Relaxed structures: AlAs0.125Sb0.875/GaSb on GaAs0.0625Sb0.9375(001)

Each layer is strained to the substrate's lattice, and an alloy is one quasirandom cell.

Bulk AlAs0.125Sb0.875, strained in its (001) plane (AlAs0.125Sb0.875), relaxed in r2SCAN+rVV10:
{"group": "C2", "cell": {"a": 12.16, "b": 12.16, "c": 12.245, "beta": 90.0}, "sites": [["Al", "2a", 0, 0.2388, 0], ["Al", "2a", 0, 0.7504, 0], ["Al", "2b", 0, 0.2499, 0.5], ["Al", "2b", 0, 0.7518, 0.5], ["Al", "4c", 0.0005, 0.4988, 0.2478], ["Al", "4c", 0.006, 0.0062, 0.2421], ["Al", "4c", 0.2425, 0.2446, 0.2403], ["Al", "4c", 0.2431, 0.0058, 0.0072], ["Al", "4c", 0.2491, 0.999, 0.5019], ["Al", "4c", 0.2498, 0.2503, 0.7502], ["As", "4c", 0.1223, 0.1253, 0.1221], ["Sb", "4c", 0.1227, 0.1246, 0.6275], ["Sb", "4c", 0.1245, 0.8774, 0.3725], ["Sb", "4c", 0.1251, 0.3732, 0.8781], ["Sb", "4c", 0.1253, 0.3727, 0.3724], ["Sb", "4c", 0.1254, 0.8769, 0.8768], ["Sb", "4c", 0.1274, 0.6253, 0.6275], ["Sb", "4c", 0.1274, 0.6245, 0.1225]]}

Bulk GaSb, strained in its (001) plane (GaSb), relaxed in r2SCAN+rVV10:
{"group": "I-4m2", "cell": {"a": 4.299, "c": 6.136}, "sites": [["Ga", "2d", 0, 0.5, 0.75], ["Sb", "2b", 0, 0, 0.5]]}

A superlattice of the two layers (24 Al, 4 As, 24 Ga and 44 Sb atoms), relaxed in r2SCAN:
96
Lattice="8.5984 0 0 0 8.5984 0 0 0 36.7801" pbc="T T T"
Al 4.294 4.299 0.729
Al 4.189 0.006 0.834
Al 0.008 4.27 0.778
Al 0.12 0.033 0.878
As 2.177 0.033 2.324
Sb 6.432 0.028 2.295
Sb 2.174 4.281 2.312
Sb 6.427 4.27 2.303
Al 2.162 6.557 3.723
Al 2.251 2.058 3.821
Al 6.444 6.454 3.803
Al 6.335 2.141 3.902
Sb 0.013 2.135 5.309
As 4.276 2.13 5.32
Sb 0.023 6.465 5.31
Sb 4.282 6.461 5.323
Al 4.297 0.102 6.786
Al 4.284 4.191 6.766
Al -0.001 0.004 6.875
Al 0.013 4.295 6.852
Sb 2.171 0.015 8.385
Sb 6.425 0.016 8.385
Sb 2.171 4.282 8.382
Sb 6.427 4.283 8.385
Al 2.151 2.149 9.95
Al 2.166 6.448 9.927
Al 6.433 6.465 9.95
Al 6.449 2.135 9.972
Sb 0.017 2.129 11.514
Sb 4.284 2.129 11.516
Sb 0.016 6.47 11.514
Sb 4.283 6.472 11.514
Al 0.005 4.285 13.047
Al 4.294 4.301 13.026
Al 0.109 0.017 13.131
Al 4.197 0.001 13.113
As 2.168 0.026 14.577
Sb 6.437 0.019 14.575
Sb 2.164 4.285 14.593
Sb 6.434 4.273 14.589
Al 2.155 6.565 15.993
Al 2.248 2.047 16.083
Al 6.448 6.453 16.091
Al 6.333 2.136 16.179
Sb 0.016 2.122 17.578
As 4.268 2.121 17.574
Sb 0.028 6.471 17.593
Sb 4.274 6.468 17.588
Ga 4.267 4.195 19.011
Ga -0.001 0.006 19.145
Ga 4.295 0.096 19.056
Ga 0.029 4.287 19.091
Sb 2.169 0.021 20.636
Sb 6.425 0.022 20.631
Sb 2.168 4.272 20.626
Sb 6.429 4.274 20.57
Ga 2.177 6.444 22.141
Ga 6.418 6.432 22.122
Ga 2.151 2.148 22.189
Ga 6.446 2.164 22.169
Sb 4.303 2.154 23.715
Sb 8.593 2.153 23.709
Sb 4.302 6.443 23.706
Sb 8.593 6.444 23.654
Ga 4.299 4.301 25.249
Ga 8.597 4.311 25.23
Ga 4.301 8.596 25.242
Ga 8.595 8.586 25.225
Sb 2.145 4.304 26.777
Sb 6.452 4.303 26.777
Sb 2.146 8.595 26.779
Sb 6.452 8.594 26.778
Ga 2.147 2.154 28.32
Ga 6.451 2.151 28.314
Ga 2.149 6.445 28.325
Ga 6.45 6.448 28.319
Sb 4.304 2.157 29.862
Sb 8.594 2.156 29.859
Sb 4.304 6.443 29.86
Sb 8.594 6.444 29.859
Ga 0 0 31.384
Ga 4.313 4.304 31.418
Ga 8.586 4.301 31.409
Ga 4.3 8.596 31.391
Sb 2.145 4.307 32.93
Sb 2.145 8.594 32.919
Sb 6.455 8.594 32.926
Sb 6.456 4.305 32.987
Ga 2.151 2.149 34.443
Ga 6.454 2.118 34.491
Ga 2.136 6.454 34.47
Ga 6.466 6.483 34.515
Sb 0.028 2.123 36.012
Sb 4.278 2.124 36.003
Sb 4.278 6.48 36.013
Sb 0.026 6.477 36.072
